Relaxed structures: P3221 SiO2(01-11) on P63mc CdSe(11-20)

3 cells of SiO2(01-11) on 2 of CdSe(11-20), with [1-101] along [1-101]; the film is strained by +3.0% and +2.5% in the plane and −0.9% along its normal. The learned potential PET-MAD placed the film on the substrate, for up to three pairs of terminations. DFT then relaxed up to 6 Å on each side of the interface, with the rest of the substrate held and the rest of the film rigid, and the same atoms of each slab alone.

The strained slab of P3221 SiO2(01-11) alone (108 O and 54 Si atoms), relaxed in r2SCAN+rVV10:
162
Lattice="7.0487 7.4971 0 -7.0487 7.4971 0 0 0 32" pbc="T T F"
O -2.452 3.438 6.758
O 4.597 5.937 6.759
O -2.452 8.436 6.758
O 2.664 3.082 7.556
O -4.384 5.581 7.556
O 2.665 8.081 7.557
O 0.09 3.942 7.651
Si -3.638 4.151 7.716
Si 3.41 6.65 7.717
O 0.09 8.94 7.651
Si -3.639 9.149 7.716
O 0.09 13.938 7.652
O 2.164 5.626 7.778
O -4.885 8.124 7.777
O 2.164 10.624 7.777
Si -1.382 3.387 8.043
Si -1.381 8.385 8.042
Si -1.382 13.384 8.043
Si 1.619 4.161 8.189
Si -5.429 6.66 8.189
Si 1.62 9.16 8.189
O -1.194 2.034 8.932
O -2.482 4.296 8.901
O 4.567 6.795 8.902
O -1.194 7.032 8.932
O -2.482 9.293 8.9
O -1.193 12.03 8.933
O 1.548 4.157 9.805
O -5.5 6.655 9.805
O 1.548 9.155 9.805
Si -1.223 1.777 10.563
Si -1.223 6.775 10.563
Si -1.223 11.773 10.564
O 2.859 6.229 10.835
O -4.19 8.727 10.835
O 2.859 11.226 10.835
O 0.228 1.182 10.984
Si 1.572 5.263 11.005
O -2.377 5.749 11.026
O 0.228 6.18 10.984
Si -5.477 7.762 11.005
O 4.672 8.248 11.026
Si 1.571 10.261 11.005
O -2.377 10.748 11.027
O 0.228 11.179 10.985
O -1.564 3.2 11.277
O -1.564 8.198 11.277
O -1.564 13.197 11.278
Si -2.796 4.254 11.497
Si 4.252 6.753 11.497
Si -2.796 9.252 11.498
O 1.713 4.392 12.348
O -5.336 6.891 12.348
O 1.713 9.39 12.348
O -3.125 4.388 13.083
O 3.924 6.887 13.083
O -3.125 9.386 13.083
Si 1.451 4.255 13.937
Si -5.598 6.754 13.937
Si 1.451 9.253 13.937
O -1.578 6.267 14.104
O 5.47 8.766 14.104
O -1.579 11.265 14.104
O 0.252 3.195 14.191
O 0.252 8.193 14.191
O 0.252 13.191 14.191
Si -2.892 5.345 14.36
Si 4.157 7.844 14.36
Si -2.892 10.343 14.36
O 1.006 5.693 14.527
O -6.042 8.192 14.527
O 1.006 10.691 14.527
O 2.838 3.761 14.619
O -4.211 6.26 14.619
O 2.838 8.759 14.619
Si -0.189 1.758 14.784
Si -0.189 6.756 14.784
Si -0.189 11.754 14.784
O -2.652 4.392 15.639
O 4.397 6.891 15.639
O -2.652 9.39 15.639
O -0.441 1.889 16.375
O -0.441 6.887 16.375
O -0.441 11.885 16.375
Si -2.914 4.255 17.228
Si 4.135 6.754 17.228
Si -2.914 9.253 17.228
O 1.105 3.768 17.396
O 1.105 8.766 17.396
O 1.105 13.764 17.396
O 2.936 5.694 17.482
O -4.112 8.193 17.482
O 2.936 10.692 17.482
Si -0.208 2.846 17.652
Si -0.208 7.844 17.652
Si -0.208 12.842 17.652
O -3.358 5.693 17.818
O 3.691 8.192 17.818
O -3.358 10.691 17.818
O -1.527 3.761 17.91
O 5.522 6.26 17.91
O -1.527 8.759 17.91
Si 2.495 4.257 18.075
Si -4.553 6.756 18.075
Si 2.495 9.255 18.075
O 0.032 1.893 18.931
O 0.032 6.891 18.931
O 0.032 11.889 18.931
O 2.243 4.388 19.666
O -4.805 6.887 19.666
O 2.243 9.386 19.666
Si -0.282 1.698 20.499
O -3.311 3.865 20.53
O 3.737 6.364 20.53
Si -0.282 6.697 20.499
O -3.311 8.863 20.53
Si -0.281 11.695 20.499
O -1.353 5.536 20.634
O 5.696 8.035 20.634
O -1.353 10.534 20.634
Si 2.565 5.334 20.911
Si -4.484 7.833 20.911
Si 2.565 10.332 20.911
O -0.772 3.08 21.126
O -0.772 8.078 21.126
O -0.772 13.076 21.126
Si -1.931 4.209 21.345
Si 5.118 6.708 21.345
Si -1.931 9.207 21.345
O 1.133 1.204 21.421
O 1.133 6.202 21.421
O 1.133 11.2 21.421
O 3.034 4.372 22.079
O -4.014 6.871 22.079
O 3.034 9.37 22.079
O -2.294 4.383 22.873
O 4.755 6.882 22.873
O -2.294 9.382 22.873
O -0.68 1.321 23.431
Si 0.88 1.506 23.358
O -0.68 6.319 23.431
Si 0.88 6.504 23.358
O -0.68 11.317 23.431
Si 0.88 11.502 23.358
O 1.43 2.973 23.534
O 1.43 7.971 23.534
O 1.431 12.969 23.534
Si 2.608 4.086 23.63
Si -4.441 6.585 23.63
Si 2.608 9.084 23.63
O 1.855 5.458 24.054
O -5.194 7.957 24.054
O 1.855 10.456 24.054
Si -1.798 5.279 24.204
Si 5.251 7.778 24.204
Si -1.798 10.277 24.204
O -3.156 6.201 24.47
O 3.892 8.7 24.47
O -3.156 11.199 24.47
O -1.177 4.49 25.361
O 5.871 6.989 25.361
O -1.177 9.488 25.361
